Relaxed surfaces of Y4GeN3 (P63/mmc)

Miller indices refer to the conventional cell with roughly a = 3.5 Å, c = 25.7 Å. A slab's termination, or an adsorbate's site, needn't be the most stable one. Unless it was free, the lattice is the bulk crystal's, which may come from another functional.

A (10-12) slab (12 Ge, 36 N and 48 Y atoms), relaxed in RPBE with the first 80 atoms held:
96
Lattice="7.0369 0 0 0 26.6707 0 0 0 29.0676" pbc="T T F"
Y 0 21.282 6.545
Y 3.518 21.282 6.545
Ge 0 18.472 7.715
Ge 3.518 18.472 7.715
N 1.759 22.141 7.675
N 5.278 22.141 7.675
Y 1.759 16.037 8.324
Y 5.278 16.037 8.324
N 0 14.572 9.014
N 3.518 14.572 9.014
Y 0 23.411 9.144
Y 3.518 23.411 9.144
Y 1.759 20.428 9.375
Y 5.278 20.428 9.375
Y 1.759 12.824 9.644
Y 5.278 12.824 9.644
N 0 11.247 10.317
N 3.518 11.247 10.317
N 1.759 24.582 10.317
N 5.278 24.582 10.317
N 0 21.515 10.641
N 3.518 21.515 10.641
Ge 1.759 17.798 10.812
Ge 5.278 17.798 10.812
Y 1.759 9.669 10.99
Y 5.278 9.669 10.99
Y 0 15.298 11.268
Y 3.518 15.298 11.268
N 0 7.948 11.63
N 3.518 7.948 11.63
Y 0 25.696 11.622
Y 3.518 25.696 11.622
N 1.759 13.849 11.971
N 5.278 13.849 11.971
Y 1.759 22.772 11.979
Y 5.278 22.772 11.979
Y 1.759 6.499 12.333
Y 5.278 6.499 12.333
Y 0 19.835 12.333
Y 3.518 19.835 12.333
Y 0 12.128 12.611
Y 3.518 12.128 12.611
Ge 0 3.999 12.789
Ge 3.518 3.999 12.789
N 1.759 0.282 12.96
N 5.278 0.282 12.96
N 1.759 10.55 13.284
N 5.278 10.55 13.284
N 0 23.886 13.284
N 3.518 23.886 13.284
N 1.759 20.819 13.607
N 5.278 20.819 13.607
Ge 0 17.102 13.778
Ge 3.518 17.102 13.778
Y 0 8.973 13.957
Y 3.518 8.973 13.957
Y 0 1.266 14.235
Y 3.518 1.266 14.235
Y 1.759 14.602 14.235
Y 5.278 14.602 14.235
N 1.759 7.252 14.596
N 5.278 7.252 14.596
Y 1.759 24.999 14.588
Y 5.278 24.999 14.588
N 0 13.153 14.938
N 3.518 13.153 14.938
Y 0 22.076 14.946
Y 3.518 22.076 14.946
Y 0 5.803 15.299
Y 3.518 5.803 15.299
Y 1.759 11.432 15.577
Y 5.278 11.432 15.577
Ge 1.759 3.302 15.756
Ge 5.278 3.302 15.756
N 0 26.256 15.927
N 3.518 26.256 15.927
N 0 9.854 16.25
N 3.518 9.854 16.25
N 1.759 23.189 16.25
N 5.278 23.189 16.25
Y 1.759 8.267 16.827
Y 5.278 8.27 16.826
Y 1.759 0.673 17.194
Y 5.278 0.668 17.191
Y 0 24.363 17.424
Y 3.519 24.363 17.424
N 0.001 6.508 17.532
N 3.517 6.508 17.532
Y 1.759 5.075 18.239
Y 5.278 5.084 18.239
Ge 3.533 2.627 18.886
Ge 7.022 2.627 18.886
N 1.759 25.629 18.892
N 5.278 25.623 18.891
Y 3.52 26.483 20.023
Y 7.036 26.483 20.023

A (0001) slab (2 Ge, 6 N and 8 Y atoms), relaxed in r2SCAN with the first 9 atoms held:
16
Lattice="3.4897 0 0 -1.7449 3.0222 0 0 0 38.647" pbc="T T F"
Y 0 2.015 13.15
N 1.745 1.007 14.655
Y 0 0 15.906
Ge 0 2.015 18.184
Y 0 0 20.463
N 1.745 1.007 21.713
Y 0 2.015 23.218
N 0 0 24.591
Y 1.745 1.007 25.963
Y 0 0 7.653
N 0 2.015 8.913
Y 1.745 1.007 10.41
N 0 0 11.801
N 0 2.015 27.415
Y 0 0 28.741
Ge 1.745 1.007 31.111

A (10-17) slab (10 Ge, 30 N and 40 Y atoms), relaxed in r2SCAN with the first 26 atoms held:
80
Lattice="3.4897 0 0 1.7449 33.2297 0 0 0 26.7588" pbc="T T F"
N 3.49 26.521 11.256
N 3.49 17.23 11.424
Y 1.745 18.836 11.443
Y 1.745 31.722 11.631
Y 3.49 24.274 12.014
Ge 3.49 21.235 12.117
N 1.745 29.382 12.311
Ge 1.745 4.299 12.505
Y 1.745 1.259 12.609
Y 1.745 27.041 12.991
Y 3.49 6.697 13.179
N 1.745 8.303 13.198
Y 3.49 10.105 13.38
N 3.49 32.242 13.366
N 1.745 11.805 13.477
Y 3.49 13.504 13.573
N 1.745 24.597 13.587
N 1.745 15.306 13.755
Y 3.49 16.912 13.774
Y 3.49 29.798 13.962
Y 1.745 22.35 14.344
Ge 1.745 19.31 14.448
N 3.49 27.458 14.642
Ge 3.49 2.375 14.836
Y 1.745 32.565 14.939
Y 3.49 25.117 15.322
Y 1.745 4.792 7.732
Ge 1.745 7.805 7.982
N 1.745 32.87 8.021
Y 3.49 10.557 8.528
Y 1.745 30.83 8.487
N 1.745 12.111 8.655
Y 3.49 13.908 8.816
N 1.745 3.046 8.92
N 1.745 15.634 8.932
Y 1.745 0.497 8.988
Y 3.49 17.271 9.027
Y 3.49 20.712 9.117
N 1.745 19.126 9.157
N 1.745 28.381 9.239
Ge 3.49 6.533 9.614
Y 1.745 26.292 9.677
Ge 1.745 23.028 9.858
N 3.49 31.205 10.005
Y 3.49 3.213 10.28
Y 3.49 28.914 10.614
N 3.49 10.26 10.847
Y 1.745 8.646 10.86
Y 1.745 12.011 11.062
N 3.49 13.723 11.128
N 3.49 0.975 11.163
Y 1.745 15.413 11.301
Y 1.745 4.766 15.467
N 3.49 6.412 15.567
Y 1.745 8.201 15.663
N 3.49 9.901 15.835
N 1.745 30.338 15.789
Y 1.745 11.606 15.898
N 3.49 22.68 16.025
N 3.49 13.369 16.12
Y 1.745 14.982 16.103
Y 1.745 27.917 16.268
Y 3.49 20.218 16.655
N 1.745 25.612 17.074
Ge 1.745 0.516 17.162
Y 3.49 30.527 17.313
Ge 3.49 17.116 17.352
Y 1.745 22.948 17.636
Y 3.49 2.891 17.812
N 1.745 4.475 17.771
N 3.49 28.33 17.755
Y 3.49 6.329 17.918
N 1.745 7.987 18.028
N 1.745 20.667 18.01
Y 3.49 9.702 18.146
N 1.745 11.519 18.308
Y 3.49 13.062 18.436
Y 3.49 26.234 18.467
Ge 1.745 15.871 18.984
Y 1.745 18.881 19.278

A (10-17) slab (10 Ge, 30 N and 40 Y atoms), relaxed in r2SCAN with the first 28 atoms held:
80
Lattice="3.4897 0 0 1.7449 33.2297 0 0 0 26.8498" pbc="T T F"
N 3.49 2.184 11.34
Y 1.745 3.884 11.437
N 3.49 14.977 11.45
N 3.49 5.686 11.618
Y 1.745 7.292 11.638
Y 1.745 20.178 11.825
Y 3.49 12.73 12.208
Ge 3.49 9.69 12.311
N 1.745 17.837 12.505
Ge 3.49 25.984 12.7
Y 3.49 22.945 12.803
Y 1.745 15.496 13.186
Y 1.745 28.383 13.373
N 3.49 29.988 13.393
N 3.49 20.698 13.56
Y 1.745 31.791 13.574
N 1.745 0.26 13.671
Y 3.49 1.96 13.767
N 1.745 13.053 13.781
N 1.745 3.762 13.949
Y 3.49 5.368 13.968
Y 3.49 18.254 14.156
Y 1.745 10.806 14.539
Ge 1.745 7.766 14.642
N 3.49 15.913 14.836
Ge 1.745 24.06 15.03
Y 1.745 21.02 15.133
Y 3.49 13.572 15.516
Y 3.49 26.478 7.933
N 1.745 21.308 8.219
Ge 3.49 29.49 8.18
Y 1.745 19.26 8.687
Y 1.745 32.23 8.729
Ge 3.49 12.117 8.805
N 1.745 0.558 8.853
Y 3.49 2.344 9.002
N 1.745 4.06 9.112
N 3.49 24.729 9.113
Y 3.49 5.729 9.189
Y 3.49 9.113 9.214
Y 3.49 22.164 9.18
N 1.745 7.498 9.308
N 1.745 16.835 9.422
Y 1.745 14.705 9.781
Ge 1.745 28.217 9.813
N 3.49 19.653 10.209
Ge 1.745 11.111 10.489
Y 1.745 24.888 10.472
Y 3.49 17.334 10.795
N 1.745 31.946 11.045
Y 3.49 30.327 11.059
Y 1.745 0.465 11.265
N 1.745 22.659 11.362
Y 3.49 26.434 15.654
N 1.745 28.079 15.753
Y 3.49 29.863 15.845
N 1.745 18.795 15.986
N 1.745 31.567 16.021
Y 1.745 0.045 16.077
N 3.49 11.179 16.216
Y 1.745 3.483 16.34
N 3.49 1.816 16.366
Y 1.745 16.374 16.465
Y 3.49 8.831 16.808
Ge 3.49 5.795 17.135
N 1.745 14.07 17.266
Ge 3.49 22.174 17.374
Y 3.49 18.984 17.509
Y 1.745 11.498 17.863
N 3.49 16.786 17.95
Y 1.745 24.55 18.002
N 3.49 26.136 17.958
Y 1.745 27.969 18.101
N 1.745 9.167 18.185
N 3.49 29.633 18.213
Y 1.745 31.305 18.322
N 3.49 33.135 18.503
Y 3.49 1.371 18.624
Y 3.49 14.698 18.671
Y 1.745 7.287 19.223

A (10-16) slab (10 Ge, 30 N and 40 Y atoms), relaxed in r2SCAN with the first 32 atoms held:
80
Lattice="3.4897 0 0 0 31.3923 0 0 0 27.2065" pbc="T T F"
Y 1.745 23.871 11.38
N 0 29.086 11.368
Y 0 26.693 12.143
N 1.745 21.479 12.155
Ge 1.745 1.156 12.584
Y 0 13.829 12.913
Y 1.745 29.525 12.913
N 1.745 5.201 12.978
Y 0 7.011 13.025
N 1.745 8.713 12.995
Y 0 10.415 12.965
N 1.745 12.226 13.013
N 0 24.409 12.995
Y 0 3.598 13.078
Y 1.745 19.294 13.078
Ge 1.745 16.27 13.406
Y 0 22.125 13.847
N 1.745 27.34 13.835
N 0 19.733 14.622
Y 1.745 24.948 14.61
Ge 0 30.803 15.051
N 0 3.455 15.445
Y 1.745 8.67 15.432
Y 1.745 12.083 15.38
Y 0 27.779 15.38
Y 1.745 1.852 15.545
Y 1.745 5.266 15.492
N 0 6.968 15.462
N 0 10.48 15.48
Y 0 17.548 15.545
N 1.745 22.664 15.462
Ge 0 14.525 15.873
Y 1.745 1.359 7.769
Ge 1.745 4.371 7.786
Y 0 17.282 7.969
Y 0 7.109 8.144
Y 0 13.855 8.147
N 1.745 15.719 8.146
N 1.745 8.672 8.161
Y 0 10.476 8.177
N 1.745 12.201 8.171
Y 1.745 22.612 8.176
Ge 1.745 19.672 8.469
N 0 27.758 8.454
Y 0 25.767 8.944
N 1.745 31.129 9.108
Y 1.745 28.644 9.387
Ge 0 3.235 9.458
N 0 23.053 9.564
Y 0 31.368 10.449
N 0 6.988 10.483
N 0 10.46 10.499
Y 1.745 12.158 10.541
N 0 13.964 10.495
Y 1.745 15.602 10.469
Y 1.745 5.377 10.617
Y 1.745 8.746 10.564
Y 0 20.975 10.631
N 1.745 26.023 10.553
Ge 0 18.027 10.882
Y 1.745 20.416 16.294
N 0 25.641 16.37
Y 0 23.308 17.022
N 1.745 18.193 17.089
Ge 1.745 29.147 17.481
N 1.745 1.715 17.849
N 1.745 5.196 17.83
Y 0 6.948 17.815
N 1.745 8.69 17.812
Y 0 10.281 17.844
Y 0 3.566 17.861
Y 1.745 25.995 17.876
Y 0 0.136 17.998
N 0 21.138 18.089
Ge 1.745 12.843 18.174
Y 1.745 15.732 18.411
N 1.745 23.868 18.481
Y 0 18.617 18.67
N 0 16.632 19.258
Y 1.745 21.908 19.387

A (10-16) slab (10 Ge, 30 N and 40 Y atoms), relaxed in r2SCAN with the first 22 atoms held:
80
Lattice="3.4897 0 0 0 31.3923 0 0 0 26.8722" pbc="T T F"
Ge 1.745 19.762 11.38
Y 0 25.617 11.821
N 1.745 30.832 11.809
N 0 23.224 12.596
Y 1.745 28.439 12.584
Ge 0 2.902 13.025
N 0 6.946 13.419
N 0 10.459 13.436
Y 1.745 12.161 13.406
Y 1.745 15.574 13.353
N 1.745 26.155 13.436
Y 0 31.27 13.353
Y 1.745 5.344 13.519
Y 1.745 8.757 13.466
N 0 13.972 13.454
Y 0 21.04 13.519
Ge 0 18.016 13.847
Y 1.745 23.871 14.288
N 0 29.086 14.276
N 1.745 21.479 15.063
Y 0 26.693 15.051
Ge 1.745 1.156 15.492
Y 1.745 0.251 7.768
Y 0 3.253 8.101
N 0 26.48 8.102
Ge 0 6.141 8.255
Y 1.745 18.938 8.419
Y 1.745 8.86 8.592
N 0 10.404 8.605
Y 1.745 12.206 8.63
N 0 13.91 8.622
Y 1.745 15.558 8.607
N 0 17.385 8.593
Y 0 24.522 8.636
N 1.745 29.822 8.762
Y 1.745 27.41 9.033
N 0 1.206 9.23
Ge 0 21.208 9.163
Ge 1.745 4.901 10
N 1.745 24.846 10.168
Y 0 30.104 10.177
Y 1.745 1.739 10.824
N 1.745 8.718 10.932
Y 0 17.329 10.927
Y 0 10.486 11.016
N 1.745 12.187 10.955
Y 0 13.888 10.997
N 1.745 15.684 10.965
Y 0 7.12 11.066
Y 1.745 22.762 11.06
N 0 27.919 11.114
Y 0 13.797 15.806
N 0 24.391 15.758
Y 1.745 29.549 15.813
Y 0 3.588 15.946
N 1.745 5.234 15.907
Y 0 7.03 15.875
N 1.745 8.731 15.917
Y 0 10.432 15.856
N 1.745 12.2 15.941
Y 1.745 19.179 16.048
Y 0 22.207 16.695
N 1.745 27.464 16.704
Ge 1.745 16.017 16.873
N 0 19.712 17.642
Ge 0 31.103 17.709
Y 1.745 24.901 17.839
N 1.745 22.488 18.11
Y 1.745 8.712 18.243
Y 0 27.789 18.236
N 0 3.533 18.279
Y 1.745 5.36 18.265
N 0 7.008 18.25
N 0 10.514 18.267
Y 1.745 12.058 18.28
Y 1.745 1.98 18.453
Ge 0 14.777 18.617
Y 0 17.665 18.772
N 0 25.83 18.77
Y 1.745 20.667 19.104

A (10-18) slab (10 Ge, 30 N and 40 Y atoms), relaxed in r2SCAN with the first 28 atoms held:
80
Lattice="3.4897 0 0 0 35.231 0 0 0 26.2911" pbc="T T F"
Y 0 9.704 11.203
N 1.745 11.393 11.412
N 1.745 29.009 11.412
Y 0 13.083 11.621
N 1.745 14.869 11.921
Y 1.745 26.628 11.936
Y 0 16.47 12.046
Y 0 34.085 12.046
Ge 0 1.894 12.145
N 1.745 24.151 12.368
N 0 31.793 12.654
Ge 1.745 18.818 12.877
Y 1.745 4.243 12.975
Y 1.745 21.858 12.975
N 0 5.844 13.101
Y 0 29.316 13.086
Y 1.745 7.63 13.401
N 0 9.319 13.61
N 0 26.935 13.61
Y 1.745 11.009 13.819
N 0 12.795 14.119
Y 0 24.554 14.134
Y 1.745 14.396 14.245
Y 1.745 32.011 14.245
Ge 1.745 35.051 14.343
N 0 22.077 14.566
N 1.745 29.719 14.852
Ge 0 16.744 15.076
Y 0 2.657 7.328
Ge 0 5.648 7.845
N 1.745 28.036 8.353
N 0 0.797 8.455
Y 1.745 8.398 8.583
Y 1.745 26.044 8.616
N 0 9.949 8.807
Y 0 33.53 8.866
Y 1.745 11.724 9.081
N 0 13.436 9.311
Ge 1.745 21.58 9.296
Ge 1.745 4.292 9.379
Y 0 28.904 9.376
N 0 31.392 9.415
Y 1.745 15.092 9.505
Y 1.745 1.114 9.824
N 0 16.878 9.755
Y 1.745 18.501 9.752
N 0 25.967 10.1
N 1.745 33.937 10.369
Y 0 6.336 10.779
Y 0 23.788 10.789
Y 1.745 31.353 10.829
N 1.745 7.948 10.865
Ge 0 20.556 10.985
Y 0 2.139 15.117
Y 0 19.781 15.207
N 1.745 3.776 15.321
Y 1.745 27.256 15.33
Y 0 5.557 15.535
N 1.745 7.245 15.817
N 1.745 24.93 15.903
Y 0 8.955 15.991
Y 1.745 22.552 16.286
N 1.745 10.738 16.393
Y 0 12.394 16.486
Y 0 29.796 16.451
Ge 0 32.983 16.575
N 0 27.606 16.783
N 1.745 20.14 16.868
Ge 1.745 15.004 17.097
Y 1.745 0.089 17.327
N 0 1.678 17.386
Y 0 25.236 17.371
Y 1.745 17.844 17.517
Y 1.745 3.508 17.657
N 0 22.883 17.767
N 0 5.155 17.874
Y 1.745 6.83 18.095
N 0 8.627 18.388
Y 0 20.827 18.447
Y 1.745 10.09 18.625

A (10-19) slab (10 Ge, 30 N and 40 Y atoms), relaxed in r2SCAN with the first 30 atoms held:
80
Lattice="3.4897 0 0 1.7449 37.3697 0 0 0 25.558" pbc="T T F"
Ge 3.49 5.86 10.931
Y 3.49 27.94 10.863
N 3.49 0.507 11.126
Y 3.49 17.059 11.067
Y 1.745 35.378 11.412
N 1.745 18.825 11.471
Y 3.49 20.416 11.691
N 1.745 32.97 11.795
Y 1.745 8.155 11.899
N 3.49 9.746 12.118
Y 1.745 30.563 12.178
Y 1.745 11.511 12.523
N 1.745 28.064 12.464
Y 1.745 0.631 12.727
Ge 1.745 22.711 12.658
N 3.49 13.186 12.831
Y 1.745 25.74 12.935
Ge 1.745 3.66 13.004
Y 1.745 14.86 13.139
N 3.49 35.677 13.198
N 3.49 16.625 13.544
Y 3.49 33.178 13.484
Y 1.745 18.216 13.763
N 3.49 30.77 13.867
Y 3.49 5.955 13.971
N 1.745 7.546 14.191
Y 3.49 28.363 14.25
N 3.49 25.864 14.536
Y 3.49 9.312 14.596
Ge 3.49 20.512 14.731
Y 1.745 12.687 7.779
N 1.745 36.935 7.925
N 3.49 14.144 8.091
Y 1.745 34.871 8.161
Y 1.745 4.774 8.501
Y 1.745 15.908 8.47
N 1.745 32.371 8.623
Y 1.745 30.298 8.714
N 3.49 17.583 8.791
Y 1.745 0.299 9.007
Ge 1.745 7.647 9.035
Y 1.745 19.223 9.082
N 1.745 2.811 9.271
Ge 1.745 25.768 9.283
N 3.49 20.996 9.439
Y 1.745 22.611 9.556
N 3.49 35.039 9.72
Y 3.49 10.27 9.781
N 1.745 11.919 9.971
Y 3.49 32.732 10.067
N 3.49 30.188 10.258
Y 3.49 13.681 10.47
Y 3.49 2.767 10.633
N 1.745 15.388 10.726
Ge 3.49 24.654 10.832
Ge 3.49 1.697 14.884
N 1.745 10.988 14.935
Y 3.49 23.486 14.925
Y 1.745 35.889 14.865
Y 3.49 12.698 15.193
N 1.745 33.539 15.448
Y 1.745 30.994 15.514
N 1.745 14.47 15.693
Y 3.49 16.114 15.888
N 1.745 28.633 16.03
Y 1.745 3.766 16.128
N 3.49 5.389 16.229
N 1.745 23.704 16.321
Y 1.745 25.991 16.271
Ge 1.745 0.632 16.471
Y 1.745 7.152 16.582
Ge 1.745 18.834 16.598
N 3.49 8.798 16.869
N 3.49 31.217 17.049
Y 3.49 33.37 16.961
Y 1.745 10.47 17.191
Y 1.745 21.697 17.201
Y 3.49 29.049 17.511
N 3.49 12.235 17.568
Y 1.745 13.694 17.886

A (1 0 -1 14) slab (14 Ge, 42 N and 56 Y atoms), relaxed in r2SCAN with the first 46 atoms held:
112
Lattice="3.4897 0 0 0 49.4659 0 0 0 25.9974" pbc="T T F"
Y 1.745 18.892 11.034
Y 0 43.625 11.034
N 1.745 21.263 11.059
Ge 0 38.998 11.172
N 1.745 7.266 11.285
Y 1.745 23.766 11.303
N 0 1.467 11.433
N 1.745 26.2 11.433
Y 1.745 28.635 11.563
N 1.745 45.134 11.581
Ge 0 13.403 11.694
Y 0 8.776 11.833
N 1.745 31.138 11.807
Y 1.745 33.509 11.833
Y 1.745 3.04 12.085
Y 0 46.776 12.347
Y 0 16.307 12.599
N 0 18.678 12.625
Y 1.745 41.04 12.599
Ge 1.745 36.413 12.738
N 0 4.681 12.851
Y 0 21.181 12.869
N 0 23.615 12.999
N 1.745 48.348 12.999
Y 0 26.049 13.129
N 0 42.549 13.147
Ge 1.745 10.818 13.26
Y 1.745 6.191 13.398
N 0 28.553 13.372
Y 0 30.924 13.398
Y 0 0.455 13.65
Y 1.745 44.191 13.913
Y 1.745 13.722 14.165
N 1.745 16.093 14.191
Y 0 38.455 14.165
Ge 0 33.828 14.303
N 1.745 2.096 14.416
Y 1.745 18.596 14.434
N 1.745 21.03 14.564
N 0 45.763 14.564
Y 1.745 23.464 14.694
N 1.745 39.964 14.712
Ge 0 8.233 14.825
N 1.745 25.968 14.938
Y 0 3.606 14.964
Y 1.745 28.339 14.964
Y 1.745 5.159 7.763
Y 1.745 24.317 7.892
Y 0 48.874 7.959
Ge 0 43.969 8.088
N 1.745 26.458 8.197
Y 1.745 28.842 8.244
N 0 6.515 8.384
Y 1.745 33.422 8.431
N 1.745 12.876 8.525
N 1.745 31.26 8.516
N 1.745 0.703 8.582
Y 0 14.12 8.638
Ge 1.745 42.188 8.835
Ge 0 17.599 8.942
N 1.745 36.838 8.89
Y 1.745 38.968 8.917
Y 1.745 8.179 9.063
Y 0 2.389 9.229
Y 0 21.531 9.425
N 0 23.863 9.413
Y 1.745 46.096 9.407
N 0 9.641 9.734
Y 0 26.364 9.731
N 0 28.767 9.74
N 1.745 4.028 9.791
N 0 33.651 9.937
N 0 47.714 9.944
Y 1.745 11.383 10.026
Y 0 31.142 9.994
Y 0 36.183 10.042
Ge 1.745 16.154 10.064
Y 0 5.58 10.581
Y 1.745 49.316 10.8
Y 1.745 47.38 15.198
Y 0 41.651 15.416
Ge 1.745 31.076 15.934
Y 0 11.047 15.955
Y 0 16.089 16.003
Y 1.745 35.848 15.971
N 0 13.58 16.06
N 0 48.983 16.054
N 1.745 43.203 16.206
N 0 18.464 16.257
Y 0 20.867 16.267
N 0 37.59 16.263
Y 1.745 1.135 16.59
N 0 23.367 16.585
Y 0 25.699 16.572
Y 0 44.842 16.769
Y 1.745 39.051 16.934
Y 1.745 8.263 17.08
N 1.745 10.393 17.108
Ge 0 29.631 17.055
Ge 1.745 5.042 17.162
Y 0 33.11 17.359
N 1.745 46.528 17.415
N 1.745 15.971 17.481
N 1.745 34.354 17.473
Y 1.745 13.809 17.567
N 0 40.716 17.613
Y 1.745 18.388 17.753
N 1.745 20.772 17.8
Ge 0 3.261 17.909
Y 0 47.823 18.039
Y 1.745 22.914 18.105
Y 1.745 42.072 18.234

A (10-18) slab (10 Ge, 30 N and 40 Y atoms), relaxed in r2SCAN with the first 29 atoms held:
80
Lattice="3.4897 0 0 0 35.231 0 0 0 25.9908" pbc="T T F"
Y 1.745 23.094 11.013
N 1.745 34.853 11.028
Y 0 1.408 11.328
N 1.745 3.097 11.537
N 1.745 20.713 11.537
Y 0 4.787 11.746
N 1.745 6.573 12.046
Y 1.745 18.332 12.061
Y 0 8.174 12.172
Y 0 25.789 12.172
Ge 0 28.829 12.27
N 1.745 15.855 12.494
N 0 23.497 12.779
Ge 1.745 10.522 13.003
Y 1.745 13.562 13.101
Y 1.745 31.178 13.101
Y 0 21.02 13.212
N 0 32.779 13.226
Y 1.745 34.565 13.527
N 0 1.023 13.735
N 0 18.639 13.735
Y 1.745 2.713 13.944
N 0 4.499 14.245
Y 0 16.258 14.259
Y 1.745 6.1 14.37
Y 1.745 23.715 14.37
Ge 1.745 26.755 14.468
N 0 13.781 14.692
N 1.745 21.423 14.977
Y 0 29.587 7.475
Y 1.745 22.266 7.793
Ge 0 32.563 7.977
N 1.745 11.332 8.11
Y 0 12.579 8.071
Ge 1.745 15.041 8.443
N 1.745 20.165 8.368
Y 1.745 17.931 8.645
N 0 27.73 8.628
Y 1.745 0.046 8.727
N 0 1.583 8.949
Y 0 25.425 8.855
Y 1.745 3.379 9.191
N 0 22.777 9.24
N 0 5.002 9.441
Ge 1.745 31.219 9.515
Y 1.745 6.715 9.612
Y 1.745 9.998 9.728
N 0 8.289 9.907
Y 0 20.416 9.882
Y 1.745 28.082 10.008
N 0 17.978 10.2
N 1.745 25.587 10.479
Y 0 15.654 10.762
Y 0 33.251 10.927
Ge 0 11.727 11.477
Y 0 29.086 15.23
Y 0 11.5 15.317
N 1.745 30.727 15.447
Y 1.745 18.994 15.463
Y 0 32.516 15.658
Ge 0 8.059 15.848
N 1.745 16.676 15.927
N 1.745 34.235 16.027
Y 0 0.766 16.156
N 1.745 2.551 16.296
Y 0 4.066 16.567
Y 0 21.551 16.568
Ge 0 24.78 16.612
N 1.745 11.525 16.681
Y 1.745 14.116 16.781
N 0 19.441 16.866
Ge 1.745 6.73 17.301
Y 0 16.958 17.47
Y 1.745 27.044 17.454
N 0 28.642 17.513
Y 1.745 9.726 17.773
N 0 14.901 17.822
Y 1.745 30.403 17.755
N 0 32.109 18.013
Y 1.745 33.643 18.26

A (1 0 -1 13) slab (14 Ge, 42 N and 56 Y atoms), relaxed in r2SCAN with the first 39 atoms held:
112
Lattice="3.4897 0 0 1.7449 46.907 0 0 0 26.7505" pbc="T T F"
N 1.745 36.915 11.485
Y 3.49 23.807 11.671
Ge 3.49 43.062 11.689
N 3.49 31.124 11.826
Ge 3.49 19.187 11.964
Y 3.49 38.442 11.982
N 1.745 25.333 12.168
N 1.745 1.458 12.443
Y 1.745 32.718 12.425
Y 3.49 45.994 12.496
Y 1.745 3.968 12.603
N 1.745 6.405 12.652
Y 1.745 8.842 12.7
Y 1.745 13.723 12.807
N 1.745 11.352 12.86
Y 3.49 27 12.878
N 3.49 34.384 13.136
Y 1.745 21.275 13.322
Ge 1.745 40.531 13.34
N 1.745 28.593 13.477
Ge 1.745 16.655 13.615
Y 1.745 35.911 13.633
N 3.49 22.802 13.819
Y 3.49 30.186 14.076
Y 1.745 43.463 14.147
N 1.745 45.834 14.094
Y 3.49 1.437 14.254
N 3.49 3.874 14.303
Y 3.49 6.311 14.351
N 3.49 8.821 14.511
Y 3.49 11.192 14.458
Y 1.745 24.468 14.529
N 1.745 31.852 14.787
Y 3.49 18.744 14.973
Ge 3.49 37.999 14.991
N 3.49 26.062 15.128
Ge 3.49 14.124 15.266
Y 3.49 33.379 15.284
N 1.745 20.271 15.47
Y 3.49 20.991 7.458
Y 3.49 11.9 7.726
N 3.49 14.101 7.989
Y 3.49 16.489 7.96
Y 1.745 34.69 8.037
N 3.49 18.902 8.12
Y 3.49 28.935 8.412
N 1.745 42.439 8.537
N 3.49 36.065 8.609
Y 3.49 43.685 8.627
Ge 3.49 23.765 8.659
Ge 1.745 0.216 8.813
N 1.745 30.259 9.01
Y 1.745 4.407 9.167
N 1.745 11.576 9.215
Y 1.745 37.754 9.234
Y 1.745 8.823 9.263
N 1.745 6.537 9.424
Y 1.745 14.019 9.465
N 1.745 16.485 9.471
Y 1.745 18.948 9.543
Y 3.49 31.962 9.594
Ge 1.745 22.083 9.874
N 3.49 39.237 9.851
Y 1.745 26.22 9.961
Ge 1.745 45.767 9.993
N 1.745 33.629 10.098
Y 1.745 40.988 10.082
N 3.49 27.804 10.438
N 3.49 4.046 10.624
Y 3.49 1.658 10.834
Y 3.49 35.203 10.839
Y 3.49 6.526 10.942
N 3.49 8.953 10.866
Y 3.49 11.363 11.038
Y 3.49 16.303 11.249
Y 1.745 29.489 11.247
N 3.49 13.924 11.274
Y 1.745 27.692 15.703
Y 3.49 40.93 15.88
N 3.49 43.366 15.894
Y 1.745 3.737 16.043
Y 3.49 45.827 15.97
N 1.745 1.34 16.083
Y 1.745 8.644 16.131
Y 3.49 21.98 16.114
N 1.745 6.234 16.349
N 3.49 29.338 16.497
Ge 1.745 11.506 16.872
Y 1.745 16.199 16.893
N 1.745 23.555 16.855
Y 1.745 30.946 16.96
N 3.49 17.947 17.106
N 1.745 41.047 17.24
Ge 1.745 34.677 17.268
Y 3.49 25.218 17.361
Y 1.745 43.355 17.438
N 1.745 45.788 17.407
N 3.49 3.702 17.546
Y 3.49 1.259 17.582
Y 1.745 19.432 17.721
Y 3.49 5.835 17.807
Y 1.745 38.664 17.783
N 1.745 26.918 17.946
Ge 3.49 10.197 18.11
N 3.49 21.12 18.343
Ge 3.49 33.07 18.333
Y 3.49 13.515 18.354
N 1.745 14.762 18.447
Y 3.49 28.244 18.529
N 3.49 37.864 18.791
Y 1.745 22.496 18.917
Y 3.49 35.888 19.329
